Relaxed surfaces of Al2TiO5 (Cc)

Miller indices refer to the conventional cell with roughly a = 9.7 Å, b = 4.9 Å, c = 6.8 Å, beta = 111.2°. A slab's termination, or an adsorbate's site, needn't be the most stable one. Unless it was free, the lattice is the bulk crystal's, which may come from another functional.

A (001) slab (8 Al, 20 O and 4 Ti atoms), relaxed in r2SCAN with the first 13 atoms held:
32
Lattice="4.818 0 0 -2.409 4.9049 0 0 0 26.6847" pbc="T T F"
Al 2.435 1.938 10.969
O 3.885 0.654 11.117
Ti -0.009 4.103 11.227
O -1.666 3.442 11.734
O 1.635 0.96 12.386
Al 0.026 0.033 12.671
O 0.814 3.982 13.016
O 4.035 1.428 13.669
Al 2.383 0.712 14.128
O -1.476 4.333 14.277
Ti 0.009 2.877 14.387
O 1.666 2.216 14.894
O 0.774 4.639 15.545
O 1.912 2.042 7.182
O -0.664 4.045 7.204
Ti 2.47 0.536 7.971
Al 2.74 3.372 7.972
O 4.266 0.003 8.356
O 3.336 2.289 9.28
O 1.629 0.39 9.738
Al -0.038 1.23 9.675
O 0.862 2.702 10.344
Al 2.407 3.741 15.864
O -0.799 2.722 16.078
O 0.816 0.191 16.834
Al -0.011 4.297 17.29
O 1.483 3.093 17.388
Ti 0.107 1.565 17.885
O 3.239 0.788 18.134
O -0.842 3.232 18.594
Al 2.49 2.345 18.665
O 1.095 1.54 19.356

A (010) slab (20 Al, 50 O and 10 Ti atoms), relaxed in r2SCAN:
80
Lattice="6.7779 0 0 -3.2291 9.1453 0 0 0 26.2011" pbc="T T F"
O -0.809 5.797 7.205
O 3.018 1.934 7.408
O 1.435 8.824 7.424
O 4.011 7.724 7.519
O 0.837 3.704 7.551
O 2.678 5.239 7.928
Al 2.576 3.402 8.095
Ti 0.75 5.689 8.105
Ti 4.383 6.107 8.066
Al 3.332 0.448 8.161
Al 2.934 8.91 8.224
Al -0.487 3.237 8.551
O -0.418 1.509 8.9
O 4.667 3.902 8.876
O 0.75 7.032 9.221
O 1.879 0.026 9.267
O 0.147 4.556 9.792
O 4.063 0.857 9.89
O 2.18 3.005 9.886
O -2.022 6.336 9.896
O 2.892 8.332 9.96
Al 5.106 4.611 10.567
Al -2.081 8.017 10.602
Ti 5.726 1.178 10.702
Ti 2.362 1.321 10.657
Al 1.259 7.802 10.75
Al 1.659 4.46 10.884
O 5.593 2.877 11.338
O 0.7 0.711 11.478
O -0.396 8.315 11.474
O 3.444 4.519 11.577
O 1.477 6.181 11.565
O 1.889 9.082 12.172
O -0.989 5.264 12.259
O 3.989 7.466 12.281
O 3.044 1.687 12.385
O 1.133 3.672 12.404
Al -0.567 3.318 13.039
Ti 4.022 5.84 12.998
Al -3.208 9.112 13.139
Al 0.181 9.112 13.062
Al 2.822 3.318 13.162
Ti 0.633 5.84 13.204
O -0.345 1.687 13.816
O 4.522 3.672 13.797
O 2.4 5.264 13.942
O 0.6 7.466 13.92
O -1.5 9.082 14.029
O 0.055 4.519 14.625
O -1.912 6.181 14.636
O 4.088 0.711 14.723
O 2.993 8.315 14.727
O 2.204 2.877 14.863
Al 5.048 4.46 15.317
Ti 2.337 1.178 15.499
Ti 5.751 1.321 15.544
Al -2.13 7.802 15.451
Al 1.717 4.611 15.635
Al 1.308 8.017 15.6
O -0.497 8.332 16.241
O 0.674 0.857 16.311
O 5.569 3.005 16.315
O 1.367 6.336 16.305
O 3.536 4.556 16.409
O 5.268 0.026 16.934
O 4.139 7.032 16.98
O 2.971 1.509 17.301
O 1.278 3.902 17.325
Al 2.901 3.237 17.65
Al -0.057 0.448 18.04
Al -0.455 8.91 17.977
Al -0.813 3.402 18.106
Ti 4.139 5.689 18.097
Ti 0.994 6.107 18.135
O -0.711 5.239 18.274
O 4.226 3.704 18.65
O 0.623 7.724 18.682
O -0.371 1.934 18.793
O -1.954 8.824 18.777
O 2.58 5.797 18.996

A (31-1) slab (32 Al, 80 O and 16 Ti atoms), relaxed in r2SCAN with the first 48 atoms held:
128
Lattice="8.3158 0 0 2.9509 13.3495 0 0 0 25.4082" pbc="T T F"
O 5.555 5.839 10.793
O 2.873 12.514 10.793
Ti 8.885 3.704 10.995
Ti 6.202 10.378 10.995
O 2.44 3.104 11.165
O 8.074 9.779 11.165
O 4.146 1.139 11.413
O 9.779 7.814 11.413
Al 5.567 2.362 11.519
Al 2.885 9.037 11.519
O 7.051 3.568 11.601
O 4.368 10.243 11.601
Al 2.317 1.098 11.922
O 0.487 1.65 11.894
Al 7.951 7.772 11.922
O 6.12 8.325 11.894
O 2.98 5.577 12.162
O 8.614 12.251 12.162
Ti 6.133 5.145 12.35
Ti 3.451 11.82 12.35
O 4.759 3.626 12.73
O 7.673 6.125 12.678
O 10.393 10.301 12.73
O 4.991 12.799 12.678
Al 2.835 3.824 12.893
Al 8.469 10.498 12.893
O 6.383 1.525 13.013
O 0.917 3.949 13.034
O 3.701 8.199 13.013
O 6.55 10.624 13.034
Al 7.901 2.559 13.296
Al 5.218 9.233 13.296
O 2.713 2.025 13.483
O 8.347 8.699 13.483
Ti 3.36 6.564 13.685
Ti 8.994 13.239 13.685
O 5.232 5.965 13.855
O 10.865 12.64 13.855
O 6.937 4 14.104
O 4.255 10.675 14.104
Al 8.359 5.223 14.209
Al 5.676 11.898 14.209
O 1.526 6.429 14.291
O 7.16 13.104 14.291
Al 5.109 3.958 14.613
O 3.278 4.511 14.584
Al 2.426 10.633 14.613
O 8.911 11.186 14.584
O 3.125 6.093 6.807
O 8.758 12.768 6.807
O 6.715 2.326 7.38
O 4.033 9.001 7.38
O 8.997 4.812 7.72
O 6.314 11.486 7.72
Al 2.437 4.784 7.762
Al 8.07 11.459 7.762
Ti 6.234 0.685 8.007
O 2.876 3.092 8.003
Ti 3.551 7.359 8.007
O 8.51 9.767 8.003
Al 7.733 3.54 8.09
Al 5.051 10.215 8.09
O 7.923 0.139 8.527
O 5.241 6.814 8.527
O 4.175 0.636 8.787
O 6.84 4.892 8.76
O 9.809 7.31 8.787
O 4.157 11.567 8.76
Al 8.291 6.066 8.967
Al 5.609 12.74 8.967
Al 5.122 5.046 9.281
O 3.278 5.403 9.263
Al 10.755 11.72 9.281
O 8.912 12.077 9.263
Ti 3.38 2.27 9.486
O 8.505 2.715 9.487
Ti 9.014 8.944 9.486
O 5.823 9.389 9.487
O 4.874 3.294 9.924
O 10.507 9.969 9.924
O 1.921 0.755 9.977
O 7.554 7.429 9.977
Al 8.292 0.967 10.158
Al 5.609 7.642 10.158
O 6.414 1.109 10.359
O 9.205 5.36 10.384
O 3.732 7.784 10.359
O 6.523 12.034 10.384
Al 2.433 6.446 10.567
Al 8.066 13.121 10.567
O 8.332 1.804 14.905
O 5.649 8.479 14.905
Ti 3.27 1.292 14.991
Ti 8.904 7.967 14.991
O 4.853 2.274 15.312
O 2.171 8.949 15.312
O 7.551 6.472 15.379
O 4.869 13.147 15.379
Al 8.306 0.022 15.574
Al 5.624 6.697 15.574
O 6.355 0.055 15.915
O 3.672 6.73 15.915
O 9.222 4.52 16.122
O 5.6 4.906 16.067
O 6.54 11.195 16.122
O 2.918 11.581 16.067
O 2.393 2.476 16.209
O 8.026 9.151 16.209
Al 2.714 4.993 16.25
Al 8.347 11.668 16.25
Ti 0.683 2.622 16.412
Ti 6.317 9.297 16.412
Al 5.362 1.316 16.758
Al 2.68 7.99 16.758
O 3.856 0.437 17.103
O 9.489 7.112 17.103
O 0.616 0.873 17.187
Al 7.814 6.446 17.225
O 6.249 7.548 17.187
Al 5.132 13.121 17.225
O 6.043 2.575 17.733
O 3.667 4.598 17.71
O 3.361 9.25 17.733
O 9.3 11.273 17.71
Ti 5.515 4.324 17.786
Ti 2.833 10.999 17.786
O 7.041 5.249 18.251
O 4.359 11.923 18.251

A (11-2) slab (16 Al, 40 O and 8 Ti atoms), relaxed in r2SCAN with the first 26 atoms held:
64
Lattice="5.4645 0 0 -0.9843 9.8593 0 0 0 25.6846" pbc="T T F"
Ti 2.578 2.07 10.964
O 3.822 3.935 11.012
Ti -0.638 6.987 10.953
O 1.254 3.313 11.341
Al 0.018 0.019 11.487
Al 2.281 4.913 11.457
O 3.177 6.582 11.551
Al 5.053 2.807 11.916
O 0.708 5.927 11.855
Al 1.806 7.772 11.946
O 2.84 9.266 12.196
O 0.014 8.432 12.304
O 3.215 2.119 12.791
O 0.141 1.259 12.893
O 4.968 3.893 13.421
O 2.416 4.788 13.377
Ti 3.687 0.447 13.725
Ti 0.454 5.389 13.735
O 1.698 7.255 13.784
O 4.595 6.632 14.113
Al 0.157 8.232 14.229
O 2.037 0.043 14.323
Al 3.358 3.339 14.259
O 4.049 9.247 14.627
Al 0.666 1.233 14.718
Al 2.929 6.127 14.688
O 1.837 4.172 6.847
O 2.787 7.252 7.888
O 0.213 8.084 7.919
O 0.404 0.613 8.242
Ti 3.863 8.599 8.219
Ti 1.413 3.626 8.312
O 3.416 0.098 8.374
O 5.001 3.291 8.436
Al 1.28 6.782 8.738
Al 4.437 1.554 8.767
Al 0.807 9.507 8.98
O 2.777 2.535 9.05
Al 3.986 4.485 9.293
O 2.22 5.132 9.399
O -0.363 5.895 9.353
O 4.217 8.603 10.077
O 1.275 7.874 10.161
O 1.62 0.59 10.601
O 4.556 1.504 10.607
O 1.706 2.714 14.979
O 4.306 1.882 15.059
O 1.132 5.346 15.481
O 3.583 4.58 15.577
O 0.431 8.142 16.094
O 2.82 7.158 16.356
O 0.578 0.854 16.54
Ti 1.598 3.532 16.727
Ti 4.054 8.503 16.835
Al 4.365 1.71 16.89
Al 1.212 6.404 16.932
Al 0.86 9.626 17.177
O 2.612 9.857 17.183
O -0.218 3.31 17.333
Al 4.085 4.808 17.277
O 2.808 2.443 17.447
O -0.355 6.14 17.649
O 2.293 5.02 17.742
O -0.389 8.895 18.26

A (100) slab (12 Al, 30 O and 6 Ti atoms), relaxed in r2SCAN with the first 16 atoms held:
48
Lattice="4.818 0 0 0 6.7779 0 0 0 27.6519" pbc="T T F"
O 3.342 0.085 11.94
Al 2.435 1.801 11.923
O 1.476 3.474 11.94
Al 2.383 5.19 11.923
O 4.044 2.402 12.684
O 0.774 5.79 12.684
Al 4.792 0.687 13.083
Al 0.026 4.076 13.083
O 1.626 1.375 13.585
O 3.192 4.764 13.585
O 4.075 0.518 14.762
O 0.743 3.907 14.762
Ti 2.418 1.23 15.195
Ti 2.4 4.619 15.195
O 3.223 2.908 15.729
O 1.595 6.297 15.729
O 4.133 1.884 7.305
O 0.685 5.273 7.305
Al 0.112 0.296 7.682
Al 4.706 3.685 7.682
O 1.794 0.635 8.018
O 3.024 4.024 8.018
Al 2.543 2.235 8.515
Al 2.275 5.624 8.515
O 0.886 3.013 8.984
O 3.932 6.402 8.984
O 3.2 2.118 10.166
O 1.618 5.507 10.166
Ti 0.046 2.829 10.698
Ti 4.772 6.218 10.698
O 0.843 1.121 11.093
O 3.975 4.51 11.093
O 0.943 1.848 16.455
O 3.875 5.237 16.455
Al 4.785 0.182 16.558
Al 0.033 3.571 16.558
O 3.156 0.798 17.179
O 1.662 4.187 17.179
Al 2.459 2.496 17.66
Al 2.359 5.885 17.66
O 4.111 3.096 18.169
O 0.707 6.485 18.169
O 1.768 2.403 19.273
O 3.05 5.792 19.273
Ti 0.157 2.786 19.815
Ti 4.661 6.175 19.815
O 4.552 1.122 20.539
O 0.266 4.511 20.539

A (510) slab (24 Al, 60 O and 12 Ti atoms), relaxed in r2SCAN with the first 41 atoms held:
96
Lattice="6.7779 0 0 1.7744 12.8838 0 0 0 25.8056" pbc="T T F"
O 1.849 11.368 10.873
O 5.804 1.125 11.038
O 4.805 3.787 11.014
Al 6.911 12.221 11.179
Al 3.522 12.27 11.197
O 7.337 7.884 11.31
O 6.311 10.447 11.319
Al 4.636 9.558 11.409
Al 8.025 9.606 11.427
O 3.464 0.228 11.535
O 1.416 5.176 11.542
O 2.416 2.647 11.616
O 1.147 0.62 12.48
Ti 4.093 6.589 12.541
Ti 7.482 6.571 12.534
O 3.948 10.923 12.464
O 6.853 2.988 12.583
O 5.804 5.629 12.748
O 4.805 8.291 12.724
Al 5.137 3.842 12.889
Al 1.748 3.891 12.907
O 4.536 2.068 13.029
O 7.337 12.388 13.02
Al 2.861 1.178 13.119
Al 6.25 1.226 13.137
O 3.464 4.732 13.245
O 2.416 7.151 13.326
O 1.416 9.68 13.252
O 2.174 2.544 14.174
O 1.147 5.125 14.19
Ti 7.482 11.076 14.244
O 6.853 7.493 14.293
Ti 4.093 11.093 14.251
O 4.805 12.795 14.434
O 5.804 10.134 14.458
Al 5.137 8.346 14.599
Al 1.748 8.395 14.617
O 5.563 4.009 14.73
O 4.536 6.572 14.739
Al 2.861 5.682 14.829
Al 6.25 5.731 14.847
O 3.142 0.251 7.327
O 1.654 2.543 7.495
O 6.247 1.202 7.752
O 2.579 11.759 7.819
Al 1.474 0.558 7.923
Al 6.646 2.897 8.008
O 5.066 3.809 7.958
Al 3.259 3.179 8.101
Al 4.629 0.528 8.15
O 3.294 8.998 8.229
Ti 2.531 10.435 8.957
O 3.922 1.878 9.138
O 2.942 4.584 9.078
O 7.489 9.432 9.087
O 1.747 6.908 9.199
Ti 5.87 10.387 9.247
O 6.634 12.072 9.293
O 6.317 5.89 9.41
O 0.504 3.439 9.611
Al 4.732 4.99 9.641
Al 6.891 7.627 9.585
Al 3.273 7.786 9.593
Al 1.327 5.193 9.731
O 1.422 0.714 9.803
O 5.276 8.575 9.804
O 4.23 11.007 9.924
O 4.009 6.433 10.61
O 2.893 9.005 10.835
Ti 0.723 2.062 10.867
Ti 4.111 2.08 10.949
O 2.429 11.736 14.846
O 3.503 9.282 14.86
O 6.346 1.292 14.979
O 7.93 9.729 15.83
O 2.231 7.083 15.882
Ti 2.217 2.74 16.048
Ti 5.676 2.731 15.974
O 6.801 12.018 15.966
O 2.978 4.348 16.061
Al 0.264 0.012 16.214
Al 3.417 0.059 16.205
Al 6.186 10.242 16.341
O 1.83 0.846 16.519
O 4.073 1.801 16.463
O 5.643 8.539 16.493
O 4.565 11.135 16.517
O 6.307 5.749 16.584
O 0.445 2.999 16.791
Al 2.783 10.375 16.796
O 2.059 11.769 17.514
Ti 5.906 7.05 17.664
Ti 2.517 7.346 17.743
O 2.919 9.028 17.86
O 4.167 6.672 18.267
O 7.55 7.236 18.479

A (310) slab (16 Al, 40 O and 8 Ti atoms), relaxed in r2SCAN with the first 27 atoms held:
64
Lattice="6.7779 0 0 1.7744 8.5521 0 0 0 24.5714" pbc="T T F"
O 6.853 7.742 10.509
Al 2.861 5.861 10.672
Al 6.25 5.904 10.7
O 4.536 6.75 10.763
Al 6.751 0.009 11.007
Al 5.137 8.517 10.979
O 4.03 1.744 11.199
Ti 2.319 2.725 11.188
Ti 5.708 2.71 11.178
O 1.69 0.766 11.507
O 3.031 4.357 11.708
O 2.174 6.988 11.979
O 7.419 3.12 12.069
O 6.151 0.961 12.511
O 6.42 5.613 12.502
O 5.563 8.312 12.817
O 5.079 3.261 13.085
Al 1.087 1.38 13.248
Al 4.476 1.424 13.276
O 2.762 2.27 13.339
Al 3.362 4.036 13.556
Al 6.751 4.08 13.583
O 4.03 5.816 13.775
Ti 2.319 6.797 13.764
Ti 5.708 6.781 13.754
O 1.69 4.837 14.083
O 3.031 8.428 14.284
O 1.459 1.401 7.437
O 1.471 6.002 7.452
O 5.755 0.253 7.634
Al 6.604 1.81 8.046
O 4.436 2.687 7.969
O 6.759 3.663 7.986
Al 2.935 1.797 8.241
O 5.687 6.216 8.382
Al 5.093 4.28 8.491
Al 1.481 4.536 8.522
Ti 7.491 7.265 8.455
Ti 4.079 7.169 8.681
O 3.475 5.245 8.895
O 3.123 0.218 9.131
O 2.199 3.023 9.386
O 2.45 7.582 9.518
O 6.455 1.579 9.922
O 7.884 5.435 10.017
O 5.508 4.27 10.268
O 7.425 7.274 14.468
O 7.141 2.478 14.579
O 4.573 1.07 15.097
O 6.131 5.06 15.06
O 3.777 3.88 15.407
Al 4.448 5.557 15.652
O 5.06 7.353 15.675
O 2.829 6.34 16.016
Al 7.853 5.365 16.096
Al 7.004 8.005 16.09
Al 3.385 8.185 16.061
Ti 3.848 2.275 16.271
Ti 7.138 2.253 16.421
O 6.771 0.308 16.554
O 2.257 1.269 16.635
O 1.205 3.766 16.86
O 7.119 6.588 17.071
O 5.348 2.469 17.198

A (31-4) slab (28 Al, 70 O and 14 Ti atoms), relaxed in r2SCAN with the first 48 atoms held:
112
Lattice="8.7343 0 0 0.1453 10.8285 0 0 0 24.8807" pbc="T T F"
O 8.682 5.61 10.537
O 6.959 7.767 10.508
O 1.9 3.493 10.578
O 3.598 1.477 10.682
O 5.375 10.129 10.696
Al 3.821 3.608 10.843
Al 3.937 8.998 10.826
Al 5.476 1.178 10.893
Ti 7.059 4.099 10.878
Al 5.506 6.616 10.91
Ti 7.117 9.521 10.884
O 7.328 0.901 11.044
O 5.59 3.068 11.021
O 4.072 5.392 11.183
O 2.324 7.633 11.215
O 0.429 9.758 11.189
O 4.695 7.807 12.116
O 2.973 9.965 12.087
O 6.648 5.69 12.157
O 1.243 1.497 12.275
O 8.346 3.674 12.261
Al 8.539 0.367 12.405
Al 8.569 5.805 12.422
Ti 2.985 0.89 12.463
Al 1.49 3.375 12.471
Ti 3.073 6.296 12.457
Al 1.519 8.813 12.488
O 3.341 3.099 12.623
O 1.604 5.265 12.6
O 5.032 1.126 12.768
O 8.82 7.589 12.761
O 7.071 9.831 12.794
O 7.575 1.333 13.665
O 2.661 7.887 13.736
O 0.708 10.004 13.694
O 4.359 5.871 13.84
O 5.99 3.694 13.853
Al 4.552 2.564 13.984
Ti 7.733 3.087 14.041
Al 4.582 8.002 14.001
Ti 7.82 8.493 14.035
Al 6.121 0.182 14.067
Al 6.237 5.573 14.05
O 8.089 5.296 14.202
O 6.351 7.462 14.179
O 1.045 3.324 14.347
O 4.834 9.786 14.34
O 2.94 1.199 14.373
O 6.014 0.907 6.655
O 5.999 3.56 7.129
O 4.506 5.717 7.434
O 1.466 10.182 7.408
O 4.883 9.355 7.473
O 3.005 7.885 7.561
Al 3.098 9.788 7.688
Al 5.095 2.219 7.789
Ti 6.469 5.159 7.782
O 6.566 7.156 7.849
O 3.619 1.058 7.906
Al 4.788 7.495 7.875
Ti 6.195 10.57 7.869
O 1.811 3.434 7.985
Al 3.231 4.656 8.044
O 8.314 5.374 8.09
O 7.758 10.254 8.948
O 4.079 3.381 8.951
O 2.161 5.663 8.987
O 0.55 8.036 9.033
O 6.019 1.358 9.072
Ti 2.423 1.963 9.052
Al 0.895 9.94 9.073
Al 7.936 6.839 9.191
Ti 2.287 7.465 9.224
Al 0.763 4.435 9.298
O 0.868 1.012 9.364
Al 7.882 1.426 9.467
O 8.053 3.2 9.549
O 2.762 9.549 9.495
O 6.214 5.35 9.66
O 4.453 7.584 9.657
O 5.418 1.422 15.23
O 3.65 3.537 15.32
O 7.387 10.037 15.292
O 0.35 8.022 15.402
O 1.989 5.839 15.523
Al 2.238 7.733 15.626
Al 0.609 10.067 15.635
Al 2.244 2.369 15.671
Al 0.55 4.742 15.679
Ti 3.753 5.295 15.799
O 4.085 7.588 15.76
Ti 3.861 10.689 15.757
O 7.692 3.299 15.934
O 5.855 5.582 15.854
O 2.357 9.603 15.881
O 0.729 1.014 15.969
O 3.395 1.437 16.822
O 1.221 3.348 16.897
Al 6.706 4.468 16.928
Al 5.269 7.045 16.937
Al 5.3 1.626 17.048
O 8.182 5.574 17.043
Ti 8.546 2.038 17.055
Al 6.9 9.911 17.081
O 5.205 10.5 17.109
Ti 8.698 7.582 17.251
O 6.564 8.083 17.422
O 8.646 9.508 17.367
O 7.136 0.945 17.521
O 4.168 5.776 17.52
O 1.641 7.481 17.461
O 5.806 3.213 17.67

A (10-1) slab (32 Al, 80 O and 16 Ti atoms), relaxed in r2SCAN with the first 52 atoms held:
128
Lattice="9.636 0 0 0 9.6987 0 0 0 27.4824" pbc="T T F"
Al 4.792 4.498 11.495
Al 9.61 4.498 11.495
Al 2.435 9.347 11.495
Al 7.253 9.347 11.495
O 4.075 2.858 11.894
O 8.893 2.858 11.894
O 3.152 7.708 11.894
O 7.97 7.708 11.894
Al 4.792 1.114 12.158
Al 9.61 1.114 12.158
Al 2.435 5.963 12.158
Al 7.253 5.963 12.158
O 1.626 4.254 12.31
O 6.444 4.254 12.31
O 0.783 9.103 12.31
O 5.601 9.103 12.31
Ti 2.418 2.687 12.709
Ti 7.236 2.687 12.709
Ti 4.809 7.537 12.709
Ti 9.627 7.537 12.709
O 3.183 0.596 12.978
O 8.001 0.596 12.978
O 4.044 5.445 12.978
O 8.862 5.445 12.978
O 0.933 1.654 13.741
O 5.751 1.654 13.741
O 1.476 6.504 13.741
O 6.294 6.504 13.741
O 3.223 2.742 14.469
O 8.041 2.742 14.469
O 4.004 7.592 14.469
O 8.822 7.592 14.469
Al 2.383 0.777 14.69
Al 7.201 0.777 14.69
Al 0.026 5.626 14.69
Al 4.844 5.626 14.69
O 0.743 3.987 15.089
O 5.561 3.987 15.089
O 1.666 8.836 15.089
O 6.484 8.836 15.089
Al 0.026 2.242 15.354
Al 4.844 2.242 15.354
Al 2.383 7.091 15.354
Al 7.201 7.091 15.354
O 4.035 0.533 15.506
O 8.853 0.533 15.506
O 3.192 5.382 15.506
O 8.01 5.382 15.506
Ti 2.4 3.816 15.905
Ti 7.218 3.816 15.905
Ti 0.009 8.665 15.905
Ti 4.827 8.665 15.905
O 6.283 3.827 7.426
O 5.762 8.676 7.426
O 3.068 0.022 8.043
O 8.977 4.871 8.043
O 8.037 0.391 8.132
O 4.008 5.24 8.132
Al 4.866 3.463 8.313
Al 7.179 8.313 8.313
O 0.732 1.635 8.618
O 5.304 1.583 8.638
O 6.741 6.432 8.638
O 1.677 6.484 8.618
Al 9.591 3.24 8.726
Al 7.215 4.576 8.686
Al 2.454 8.089 8.726
Al 4.83 9.425 8.686
O 3.092 3.059 8.776
O 8.953 7.909 8.776
Al 9.5 0.019 9.143
Al 2.545 4.869 9.143
Ti 2.538 1.358 9.302
Ti 6.997 1.395 9.318
O 7.987 2.947 9.303
Ti 5.048 6.245 9.318
Ti 9.507 6.208 9.302
O 4.058 7.796 9.303
O 0.93 4.252 9.804
O 5.593 4.287 9.834
O 1.479 9.101 9.804
O 6.452 9.136 9.834
O 3.801 0.476 10.519
O 8.244 5.326 10.519
O 8.687 0.477 10.636
O 3.358 5.326 10.636
O 1.614 1.605 11.23
O 0.795 6.454 11.23
O 6.388 1.609 11.273
O 5.657 6.458 11.273
O 1.607 1.732 16.207
O 0.802 6.582 16.207
O 6.431 1.753 16.256
O 5.614 6.603 16.256
O 3.863 2.843 16.877
O 8.182 7.693 16.877
O 8.634 2.791 17.019
O 3.411 7.64 17.019
O 1.53 3.854 17.662
O 6.31 4.066 17.668
O 0.879 8.703 17.662
O 5.735 8.916 17.668
Al 7.221 1.883 18.034
Al 2.264 1.98 17.964
Al 4.824 6.732 18.034
Al 0.145 6.83 17.964
O 3.157 0.398 18.211
O 8.888 5.247 18.211
Al 4.651 3.409 18.38
Al 7.394 8.258 18.38
Al 9.558 3.338 18.63
Al 2.487 8.187 18.63
O 7.828 0.316 18.691
O 4.217 5.166 18.691
O 0.671 1.659 18.815
O 1.738 6.509 18.815
Ti 4.719 0.101 18.928
O 5.554 1.835 18.871
Ti 7.326 4.95 18.928
O 6.491 6.684 18.871
Ti 2.239 4.69 19.246
Ti 0.17 9.539 19.246
O 3.172 2.956 19.307
O 8.873 7.805 19.307
O 7.879 3.201 19.407
O 4.166 8.05 19.407
O 0.809 4.154 20.055
O 1.6 9.003 20.055

A (201) slab (16 Al, 40 O and 8 Ti atoms), relaxed in r2SCAN with the first 25 atoms held:
64
Lattice="4.818 0 0 -2.409 9.698 0 0 0 28.2161" pbc="T T F"
O 1.635 6.901 11.707
O 0.933 4.507 12.144
O 1.595 2.074 12.556
O -1.666 9.208 12.83
Ti 2.4 0.342 12.876
Al -0.026 3.024 12.917
Al 2.383 5.578 12.868
O -0.783 6.421 12.986
O 3.183 3.912 13.305
O 3.885 1.518 13.742
O 0.814 8.783 14.154
O 1.666 6.22 14.428
Al 0.026 0.035 14.515
Al 2.435 2.589 14.466
Ti 0.009 7.052 14.474
O 0.783 3.432 14.584
O 1.635 0.924 14.903
O -1.476 8.228 15.34
O -0.814 5.794 15.752
O 3.152 3.231 16.026
Ti -0.009 4.063 16.072
Al 2.383 6.744 16.113
Al -0.026 9.298 16.064
O 4.035 0.443 16.182
O 0.774 7.633 16.501
O 1.287 3.479 7.462
O -1.281 5.7 8.161
Al 0.068 4.444 8.315
Al 2.341 2.469 8.387
O 3.076 0.836 8.86
O 3.884 3.115 8.883
O 1.539 7.975 9.372
Ti 2.507 6.361 9.455
O 0.906 5.356 9.616
Al -0.233 1.636 9.809
Al 0.033 9.069 9.752
O 1.404 2.612 9.931
O 0.768 0.155 10.126
O -0.884 7.491 10.436
O 3.273 5.076 10.953
Al 2.421 8.499 11.131
Ti 2.416 3.386 11.211
Al 0.094 6.003 11.187
O 3.984 2.403 11.354
O 0.808 9.434 11.405
O 1.442 5.202 16.913
O 0.84 2.785 17.422
Al -0.063 6.346 17.501
Al 2.438 3.745 17.648
O 1.667 0.15 17.657
Ti 0.022 1.031 17.683
O 3.043 7.096 17.842
O -0.804 4.693 18.135
O 3.49 2.258 18.565
Al 2.464 0.912 19.088
O 1.467 9.52 19.085
O 0.451 6.761 19.166
Ti 1.945 7.682 19.217
Al 0.325 3.183 19.405
O 1.842 4.212 19.369
O 1.009 1.57 19.72
Ti 3.316 5.21 19.897
O 2.785 6.858 20.582
O -0.509 4.054 20.73

A (100) slab (24 Al, 60 O and 12 Ti atoms), relaxed in r2SCAN with the first 40 atoms held:
96
Lattice="6.7779 0 0 0 9.636 0 0 0 28.4353" pbc="T T F"
O 0.085 1.476 11.94
Al 1.801 2.383 11.923
Al 5.19 2.435 11.923
O 3.474 3.342 11.94
O 0.085 6.294 11.94
Al 1.801 7.201 11.923
Al 5.19 7.253 11.923
O 3.474 8.16 11.94
O 2.402 0.774 12.684
O 5.79 4.044 12.684
O 2.402 5.592 12.684
O 5.79 8.862 12.684
Al 0.687 0.026 13.083
Al 0.687 4.844 13.083
Al 4.076 4.792 13.083
Al 4.076 9.61 13.083
O 4.764 1.626 13.585
O 1.375 3.192 13.585
O 4.764 6.444 13.585
O 1.375 8.01 13.585
O 0.518 0.743 14.762
O 3.907 4.075 14.762
O 0.518 5.561 14.762
O 3.907 8.893 14.762
Ti 1.23 2.4 15.195
Ti 4.619 2.418 15.195
Ti 1.23 7.218 15.195
Ti 4.619 7.236 15.195
O 2.908 1.595 15.729
O 6.297 3.223 15.729
O 2.908 6.413 15.729
O 6.297 8.041 15.729
Al 0.186 0.026 16.495
O 5.248 0.933 16.513
O 1.859 3.885 16.513
Al 0.186 4.844 16.495
Al 3.575 4.792 16.495
O 5.248 5.751 16.513
O 1.859 8.703 16.513
Al 3.575 9.61 16.495
O 2.027 0.637 7.289
O 5.416 8.998 7.29
Al 3.812 0.164 7.642
Al 0.423 9.471 7.642
O 0.527 2.794 7.902
O 3.915 6.842 7.903
O 4.167 1.853 8.028
O 0.778 7.782 8.029
Al 2.184 2.376 8.385
Al 5.572 7.26 8.386
Al 5.8 2.379 8.627
Al 2.41 7.257 8.629
O 2.829 3.98 8.978
O 6.217 5.656 8.979
O 6.508 0.714 9.083
O 3.118 8.922 9.084
O 2.143 1.652 10.155
O 5.517 3.148 10.197
O 2.129 6.487 10.198
O 5.532 7.985 10.156
Ti 2.837 4.758 10.524
Ti 6.226 4.876 10.525
Ti 2.823 0.052 10.679
Ti 6.213 9.585 10.679
O 4.521 0.817 11.187
O 1.129 4.001 11.161
O 4.517 5.636 11.165
O 1.132 8.819 11.191
O 0.804 1.636 17.252
O 4.193 3.181 17.252
O 0.779 6.441 17.292
O 4.168 8.014 17.293
Al 2.478 2.447 17.624
Al 5.868 2.372 17.623
Al 2.48 7.2 17.597
Al 5.868 7.253 17.598
O 3.139 0.788 18.16
O 6.528 4.03 18.161
O 3.146 5.564 18.219
O 6.534 8.889 18.219
O 5.83 1.671 19.31
O 2.441 3.147 19.31
O 5.56 6.531 19.263
O 2.171 7.923 19.263
Ti 6.29 4.883 19.692
Ti 2.901 9.571 19.691
Ti 6.425 0.131 19.811
Ti 3.036 4.687 19.812
O 1.249 5.34 20.441
O 4.638 9.114 20.44
O 1.418 0.466 20.518
O 4.807 4.352 20.519
Al 1.603 7.063 20.784
Al 4.992 7.392 20.784
O 3.362 6.762 21.22
O 6.751 7.693 21.22
